Relaxed surfaces of Cd2Cu3Ga (P63/mmc)

Miller indices refer to the conventional cell with roughly a = 5.1 Å, c = 8.0 Å. A slab's termination, or an adsorbate's site, needn't be the most stable one. Unless it was free, the lattice is the bulk crystal's, which may come from another functional.

A (10-10) slab (8 Cd, 12 Cu and 4 Ga atoms), relaxed in r2SCAN:
24
Lattice="5.1038 0 0 0 7.8845 0 0 0 21.8124" pbc="T T F"
Cd 0 4.44 7.266
Cu 2.552 5.913 7.272
Cd 0 7.387 7.266
Cu 1.184 1.971 8.012
Cu 3.919 1.971 8.012
Ga 2.552 0.035 8.507
Ga 2.552 3.907 8.507
Cu 1.275 5.913 9.528
Cu 3.829 5.913 9.528
Cd 0 0.475 10.225
Cu 2.552 1.971 10.164
Cd 0 3.467 10.225
Cd 2.552 4.417 11.587
Cu 0 5.913 11.648
Cd 2.552 7.41 11.587
Cu 1.277 1.971 12.284
Cu 3.827 1.971 12.284
Ga 0 3.977 13.305
Ga 0 7.85 13.305
Cu 1.367 5.913 13.8
Cu 3.736 5.913 13.8
Cd 2.552 0.498 14.547
Cu 0 1.971 14.541
Cd 2.552 3.445 14.547

A (10-10) slab with H added as an adsorbate (16 Cd, 24 Cu, 8 Ga and 1 H atoms), relaxed in r2SCAN with the first 24 atoms held:
49
Lattice="5.1038 7.8845 0 -5.1038 7.8845 0 0 0 21.8124" pbc="T T F"
Cd 0 4.44 6.016
Cu -2.552 5.913 6.022
Cu 2.552 5.913 6.022
Cd 0 7.387 6.016
Cd 0 12.324 6.016
Cd 0 15.271 6.016
Cu -1.184 1.971 6.762
Cu 1.184 1.971 6.762
Cu -1.184 9.856 6.762
Cu 1.184 9.856 6.762
Ga -2.552 7.919 7.257
Ga 2.552 7.919 7.257
Ga -2.552 11.792 7.257
Ga 2.552 11.792 7.257
Cu -1.275 5.913 8.278
Cu 1.275 5.913 8.278
Cu -1.275 13.798 8.278
Cu 1.275 13.798 8.278
Cu -2.552 9.856 8.914
Cu 2.552 9.856 8.914
Cd 0 0.475 8.975
Cd 0 3.467 8.975
Cd 0 8.359 8.975
Cd 0 11.352 8.975
Cd -2.552 4.423 10.331
Cd 2.552 4.41 10.322
Cd -2.552 7.413 10.336
Cd 2.552 7.415 10.334
Cu 0.023 5.917 10.412
Cu -0.023 13.802 10.412
Cu -1.269 1.981 11.011
Cu 1.272 1.971 11.024
Cu -1.272 9.855 11.024
Cu 1.269 9.865 11.011
Ga -0.011 3.975 12.031
Ga 0.011 11.859 12.031
Ga -0.005 7.86 12.05
Ga 0.005 15.745 12.05
Cu -3.745 5.914 12.562
Cu -1.359 5.914 12.562
Cu 1.36 5.926 12.557
Cu 3.743 5.926 12.557
Cd 2.552 8.52 13.24
Cu -0.007 1.981 13.286
Cd -2.552 8.296 13.336
Cu 0.007 9.865 13.286
Cd -2.552 11.171 13.269
Cd 2.552 11.403 13.316
H 2.552 5.602 13.65

A (10-10) slab with H added as an adsorbate (16 Cd, 24 Cu, 8 Ga and 1 H atoms), relaxed in r2SCAN with the first 24 atoms held:
49
Lattice="5.1038 7.8845 0 -5.1038 7.8845 0 0 0 21.8124" pbc="T T F"
Cd 0 4.44 6.016
Cu -2.552 5.913 6.022
Cu 2.552 5.913 6.022
Cd 0 7.387 6.016
Cd 0 12.324 6.016
Cd 0 15.271 6.016
Cu -1.184 1.971 6.762
Cu 1.184 1.971 6.762
Cu -1.184 9.856 6.762
Cu 1.184 9.856 6.762
Ga -2.552 7.919 7.257
Ga 2.552 7.919 7.257
Ga -2.552 11.792 7.257
Ga 2.552 11.792 7.257
Cu -1.275 5.913 8.278
Cu 1.275 5.913 8.278
Cu -1.275 13.798 8.278
Cu 1.275 13.798 8.278
Cu -2.552 9.856 8.914
Cu 2.552 9.856 8.914
Cd 0 0.475 8.975
Cd 0 3.467 8.975
Cd 0 8.359 8.975
Cd 0 11.352 8.975
Cd -2.547 4.415 10.32
Cd 2.544 4.417 10.308
Cd -2.559 7.412 10.312
Cd 2.556 7.414 10.319
Cu -0.012 5.925 10.395
Cu -0.012 13.784 10.393
Cu 1.266 1.973 10.987
Cu 1.268 9.857 11.014
Cu -1.258 1.972 11.076
Cu -1.306 9.858 11.084
Ga -0.001 3.976 12.028
Ga -0.001 15.736 12.018
Ga 0.004 7.845 12.054
Ga 0.006 11.869 12.056
Cu -3.742 5.915 12.533
Cu -1.371 5.901 12.546
Cu 1.361 5.916 12.535
Cu 3.732 5.93 12.543
Cu 0.113 1.968 13.329
Cd -2.539 8.322 13.279
Cd 2.564 8.385 13.264
Cu 0.048 9.857 13.267
Cd 2.563 11.328 13.265
Cd -2.54 11.391 13.267
H -3.724 9.824 14.339

A (20-21) slab (32 Cd, 48 Cu and 16 Ga atoms), relaxed in r2SCAN:
96
Lattice="10.2075 0 0 2.5519 16.3768 0 0 0 22.8919" pbc="T T F"
Ga 10.206 3.671 7.315
Cd 2.579 0.153 7.851
Cd 7.626 0.155 7.856
Ga 5.107 7.526 8.026
Ga 10.207 7.558 8.091
Cd 2.554 12.177 8.067
Cd 7.654 12.152 8.076
Cu 10.207 1.429 8.177
Cu 3.782 9.615 8.239
Cu 6.428 9.617 8.244
Cu 8.871 9.634 8.244
Cu 11.543 9.631 8.238
Cu 5.103 1.399 8.259
Cd 2.626 2.994 8.291
Cd 7.584 2.993 8.294
Cu 1.254 5.458 8.444
Cu 8.951 5.46 8.443
Cu 5.083 13.848 8.449
Cu 3.872 5.464 8.543
Cu 6.34 5.461 8.541
Cu 10.23 13.856 8.452
Cd 7.655 15.037 8.601
Cd 2.552 15.072 8.573
Ga 5.101 11.479 9.002
Ga 10.212 11.492 8.994
Cd 2.544 7.622 9.604
Cd 7.664 7.626 9.612
Cd 5.102 3.466 10.044
Cd 10.208 3.458 10.207
Cu 1.227 0.876 10.26
Cu 3.868 0.877 10.318
Cu 6.336 0.877 10.318
Cu 8.981 0.875 10.263
Cu 5.108 9.084 10.289
Cu 10.204 9.133 10.294
Cu 2.509 4.884 10.461
Cu 7.702 4.888 10.462
Ga 5.084 15.148 10.497
Ga 10.223 15.149 10.503
Cu 3.804 13.034 10.562
Cu 6.398 13.042 10.553
Cu 8.916 13.044 10.559
Cu 11.503 13.037 10.571
Cd 2.551 10.45 10.689
Cd 7.658 10.461 10.709
Cd 5.106 6.372 10.997
Cd 10.207 6.381 10.986
Ga 2.541 2.603 11.448
Ga 7.666 2.603 11.444
Cd 2.553 15.202 11.906
Cd 7.653 15.211 11.895
Cd 5.101 11.122 12.183
Cd 10.208 11.133 12.203
Cu 3.843 8.539 12.333
Cu 6.362 8.541 12.339
Cu 8.955 8.549 12.33
Cu 11.464 8.546 12.321
Cu 2.506 0.318 12.43
Cu 7.698 0.323 12.431
Ga 2.536 6.434 12.389
Ga 7.675 6.435 12.395
Cu 1.226 4.331 12.629
Cu 3.871 4.329 12.574
Cu 6.339 4.329 12.574
Cu 8.981 4.33 12.632
Cu 2.555 12.45 12.597
Cu 7.652 12.499 12.603
Cd 10.207 1.748 12.685
Cd 5.106 1.74 12.848
Cd 5.095 13.957 13.28
Cd 10.215 13.961 13.288
Ga 2.547 10.091 13.898
Ga 7.659 10.104 13.89
Cd 5.104 6.545 14.291
Cd 10.207 6.511 14.319
Cu 8.888 16.119 14.349
Cu 2.53 7.727 14.44
Cu 7.676 7.735 14.443
Cu 3.808 16.123 14.449
Cu 6.419 16.122 14.351
Cu 11.505 16.125 14.448
Cd 2.624 2.213 14.598
Cd 7.582 2.212 14.6
Cu 5.105 3.807 14.632
Cu 3.888 11.949 14.648
Cu 6.331 11.966 14.648
Cu 10.208 3.777 14.715
Cu 8.977 11.968 14.653
Cu 11.424 11.952 14.654
Cd 5.106 9.431 14.816
Cd 10.205 9.405 14.825
Ga 2.552 14.025 14.801
Ga 7.652 14.056 14.866
Cd 2.581 5.051 15.036
Cd 7.629 5.053 15.041
Ga 10.209 1.535 15.577

A (20-21) slab with H added as an adsorbate (32 Cd, 48 Cu, 16 Ga and 1 H atoms), relaxed in r2SCAN with the first 49 atoms held:
97
Lattice="10.2075 0 0 2.5519 16.3768 0 0 0 22.8919" pbc="T T F"
Ga 10.206 3.671 6.065
Cd 2.579 0.153 6.601
Cd 7.626 0.155 6.606
Ga 5.107 7.526 6.776
Ga 10.207 7.558 6.841
Cd 2.554 12.177 6.817
Cd 7.654 12.152 6.826
Cu 10.207 1.429 6.927
Cu 5.103 1.399 7.009
Cd 2.626 2.994 7.041
Cd 7.584 2.993 7.044
Cu 3.782 9.615 6.989
Cu 6.428 9.617 6.994
Cu 8.871 9.634 6.994
Cu 11.543 9.631 6.988
Cu 1.254 5.458 7.194
Cu 8.951 5.46 7.193
Cu 5.083 13.848 7.199
Cu 10.23 13.856 7.202
Cu 3.872 5.464 7.293
Cu 6.34 5.461 7.291
Cd 2.552 15.072 7.323
Cd 7.655 15.037 7.351
Ga 10.212 11.492 7.744
Ga 5.101 11.479 7.752
Cd 2.544 7.622 8.354
Cd 7.664 7.626 8.362
Cd 5.102 3.466 8.794
Cu 1.227 0.876 9.01
Cu 8.981 0.875 9.013
Cd 10.208 3.458 8.957
Cu 5.108 9.084 9.039
Cu 10.204 9.133 9.044
Cu 3.868 0.877 9.068
Cu 6.336 0.877 9.068
Cu 2.509 4.884 9.211
Cu 7.702 4.888 9.212
Ga 5.084 15.148 9.247
Cu 3.804 13.034 9.312
Cu 6.398 13.042 9.303
Cu 8.916 13.044 9.309
Cu 11.503 13.037 9.321
Ga 10.223 15.149 9.253
Cd 2.551 10.45 9.439
Cd 7.658 10.461 9.459
Cd 5.106 6.372 9.747
Cd 10.207 6.381 9.736
Ga 2.541 2.603 10.198
Ga 7.666 2.603 10.194
Cd 2.566 15.206 10.67
Cd 7.643 15.213 10.652
Cd 5.1 11.134 10.938
Cd 10.208 11.12 10.99
Cu 8.948 8.542 11.061
Cu 11.474 8.545 11.05
Cu 3.839 8.554 11.098
Cu 6.365 8.555 11.098
Cu 2.516 0.321 11.187
Cu 7.697 0.328 11.179
Ga 2.544 6.429 11.151
Ga 7.661 6.432 11.155
Cu 3.872 4.326 11.329
Cu 6.338 4.319 11.331
Cu 1.227 4.322 11.388
Cu 8.977 4.329 11.394
Cu 2.497 12.441 11.39
Cu 7.715 12.492 11.396
Cd 10.204 1.744 11.455
Cd 5.099 1.738 11.624
Cd 5.1 13.954 12.041
Cd 10.217 13.953 11.979
Ga 7.688 10.11 12.638
Ga 2.535 10.09 12.667
Cd 10.201 6.435 13.122
Cd 5.1 6.557 13.061
Cu 6.421 16.127 13.114
Cu 8.896 16.101 13.098
Cu 2.5 7.718 13.197
Cu 7.686 7.734 13.204
Cu 3.808 16.123 13.199
Cu 11.5 16.112 13.185
Cd 2.625 2.201 13.39
Cd 7.569 2.191 13.393
Cu 5.101 3.804 13.398
Cu 3.883 11.951 13.41
Cu 6.338 11.962 13.406
Cu 10.211 3.736 13.475
Cd 10.208 9.276 13.544
Cu 8.98 11.98 13.515
Cu 11.42 11.951 13.51
Cd 5.116 9.45 13.571
Ga 2.554 14.032 13.572
Ga 7.638 14.068 13.647
Cd 2.593 5.03 13.804
Cd 7.608 5.033 13.805
Ga 10.194 1.504 14.354
H 10.201 11.977 14.597

A (20-21) slab with H added as an adsorbate (32 Cd, 48 Cu, 16 Ga and 1 H atoms), relaxed in r2SCAN with the first 49 atoms held:
97
Lattice="10.2075 0 0 2.5519 16.3768 0 0 0 22.8919" pbc="T T F"
Ga 10.206 3.671 6.065
Cd 2.579 0.153 6.601
Cd 7.626 0.155 6.606
Ga 5.107 7.526 6.776
Ga 10.207 7.558 6.841
Cd 2.554 12.177 6.817
Cd 7.654 12.152 6.826
Cu 10.207 1.429 6.927
Cu 5.103 1.399 7.009
Cd 2.626 2.994 7.041
Cd 7.584 2.993 7.044
Cu 3.782 9.615 6.989
Cu 6.428 9.617 6.994
Cu 8.871 9.634 6.994
Cu 11.543 9.631 6.988
Cu 1.254 5.458 7.194
Cu 8.951 5.46 7.193
Cu 5.083 13.848 7.199
Cu 10.23 13.856 7.202
Cu 3.872 5.464 7.293
Cu 6.34 5.461 7.291
Cd 2.552 15.072 7.323
Cd 7.655 15.037 7.351
Ga 10.212 11.492 7.744
Ga 5.101 11.479 7.752
Cd 2.544 7.622 8.354
Cd 7.664 7.626 8.362
Cd 5.102 3.466 8.794
Cu 1.227 0.876 9.01
Cu 8.981 0.875 9.013
Cd 10.208 3.458 8.957
Cu 5.108 9.084 9.039
Cu 10.204 9.133 9.044
Cu 3.868 0.877 9.068
Cu 6.336 0.877 9.068
Cu 2.509 4.884 9.211
Cu 7.702 4.888 9.212
Ga 5.084 15.148 9.247
Cu 3.804 13.034 9.312
Cu 6.398 13.042 9.303
Cu 8.916 13.044 9.309
Cu 11.503 13.037 9.321
Ga 10.223 15.149 9.253
Cd 2.551 10.45 9.439
Cd 7.658 10.461 9.459
Cd 5.106 6.372 9.747
Cd 10.207 6.381 9.736
Ga 2.541 2.603 10.198
Ga 7.666 2.603 10.194
Cd 2.554 15.202 10.685
Cd 7.649 15.215 10.66
Cd 5.098 11.124 10.941
Cd 10.211 11.138 10.961
Ga 7.663 6.442 11.123
Cu 3.838 8.54 11.136
Cu 11.464 8.54 11.132
Cu 6.368 8.563 11.089
Cu 8.945 8.565 11.082
Cu 2.504 0.325 11.195
Cu 7.707 0.32 11.187
Ga 2.541 6.44 11.157
Cu 6.339 4.317 11.33
Cu 3.855 4.35 11.374
Cu 8.972 4.329 11.376
Cu 1.236 4.351 11.428
Cu 2.554 12.44 11.355
Cu 7.654 12.505 11.362
Cd 10.21 1.759 11.455
Cd 5.087 1.747 11.61
Cd 5.088 13.965 12.045
Cd 10.214 13.965 12.054
Ga 2.548 10.079 12.721
Ga 7.655 10.122 12.662
Cd 5.164 6.544 12.938
Cd 10.14 6.522 12.951
Cu 6.416 16.13 13.116
Cu 8.885 16.129 13.106
Cu 7.663 7.745 13.202
Cu 3.793 16.14 13.214
Cu 11.495 16.128 13.215
Cu 2.535 7.707 13.293
Cd 2.633 2.205 13.411
Cd 7.564 2.217 13.368
Cu 5.124 3.804 13.403
Cu 3.884 11.957 13.413
Cu 6.325 11.98 13.411
Cu 8.975 11.984 13.42
Cu 11.424 11.956 13.421
Cu 10.167 3.789 13.475
Cd 5.119 9.442 13.593
Cd 10.184 9.427 13.592
Ga 2.546 14.029 13.585
Ga 7.649 14.068 13.639
Cd 2.588 4.999 13.84
Cd 7.625 5.06 13.827
Ga 10.18 1.548 14.346
H 2.513 6.82 14.619

A (20-21) slab with H added as an adsorbate (32 Cd, 48 Cu, 16 Ga and 1 H atoms), relaxed in r2SCAN with the first 49 atoms held:
97
Lattice="10.2075 0 0 2.5519 16.3768 0 0 0 22.8919" pbc="T T F"
Ga 10.206 3.671 6.065
Cd 2.579 0.153 6.601
Cd 7.626 0.155 6.606
Ga 5.107 7.526 6.776
Ga 10.207 7.558 6.841
Cd 2.554 12.177 6.817
Cd 7.654 12.152 6.826
Cu 10.207 1.429 6.927
Cu 5.103 1.399 7.009
Cd 2.626 2.994 7.041
Cd 7.584 2.993 7.044
Cu 3.782 9.615 6.989
Cu 6.428 9.617 6.994
Cu 8.871 9.634 6.994
Cu 11.543 9.631 6.988
Cu 1.254 5.458 7.194
Cu 8.951 5.46 7.193
Cu 5.083 13.848 7.199
Cu 10.23 13.856 7.202
Cu 3.872 5.464 7.293
Cu 6.34 5.461 7.291
Cd 2.552 15.072 7.323
Cd 7.655 15.037 7.351
Ga 10.212 11.492 7.744
Ga 5.101 11.479 7.752
Cd 2.544 7.622 8.354
Cd 7.664 7.626 8.362
Cd 5.102 3.466 8.794
Cu 1.227 0.876 9.01
Cu 8.981 0.875 9.013
Cd 10.208 3.458 8.957
Cu 5.108 9.084 9.039
Cu 10.204 9.133 9.044
Cu 3.868 0.877 9.068
Cu 6.336 0.877 9.068
Cu 2.509 4.884 9.211
Cu 7.702 4.888 9.212
Ga 5.084 15.148 9.247
Cu 3.804 13.034 9.312
Cu 6.398 13.042 9.303
Cu 8.916 13.044 9.309
Cu 11.503 13.037 9.321
Ga 10.223 15.149 9.253
Cd 2.551 10.45 9.439
Cd 7.658 10.461 9.459
Cd 5.106 6.372 9.747
Cd 10.207 6.381 9.736
Ga 2.541 2.603 10.198
Ga 7.666 2.603 10.194
Cd 2.555 15.205 10.685
Cd 7.654 15.208 10.664
Cd 5.102 11.129 10.944
Cd 10.209 11.134 10.967
Ga 2.547 6.431 11.141
Cu 8.957 8.543 11.099
Cu 3.843 8.554 11.098
Cu 6.365 8.553 11.089
Cu 11.472 8.556 11.082
Cu 2.522 0.313 11.188
Cu 7.702 0.313 11.188
Ga 7.659 6.436 11.151
Cu 6.331 4.342 11.28
Cu 1.219 4.333 11.374
Cu 3.878 4.306 11.411
Cu 2.556 12.452 11.359
Cu 7.657 12.498 11.363
Cd 10.222 1.751 11.452
Cu 8.946 4.309 11.455
Cd 5.096 1.753 11.602
Cd 5.097 13.967 12.056
Cd 10.225 13.963 12.054
Ga 2.565 10.085 12.705
Ga 7.673 10.119 12.654
Cd 5.101 6.561 13.024
Cd 10.233 6.542 13.103
Cu 6.423 16.132 13.118
Cu 8.888 16.111 13.102
Cu 2.54 7.72 13.199
Cu 7.647 7.76 13.212
Cu 3.799 16.148 13.207
Cu 11.507 16.138 13.225
Cd 2.62 2.224 13.348
Cd 7.608 2.176 13.341
Cu 5.207 3.807 13.438
Cu 3.894 11.959 13.415
Cu 6.337 11.972 13.417
Cu 8.988 11.983 13.421
Cu 11.436 11.953 13.424
Cu 10.252 3.799 13.493
Cd 5.128 9.445 13.606
Cd 10.21 9.431 13.604
Ga 2.555 14.035 13.584
Ga 7.651 14.06 13.646
Cd 2.603 5.052 13.807
Cd 7.695 5.149 13.857
Ga 10.216 1.566 14.367
H 6.424 3.545 14.489
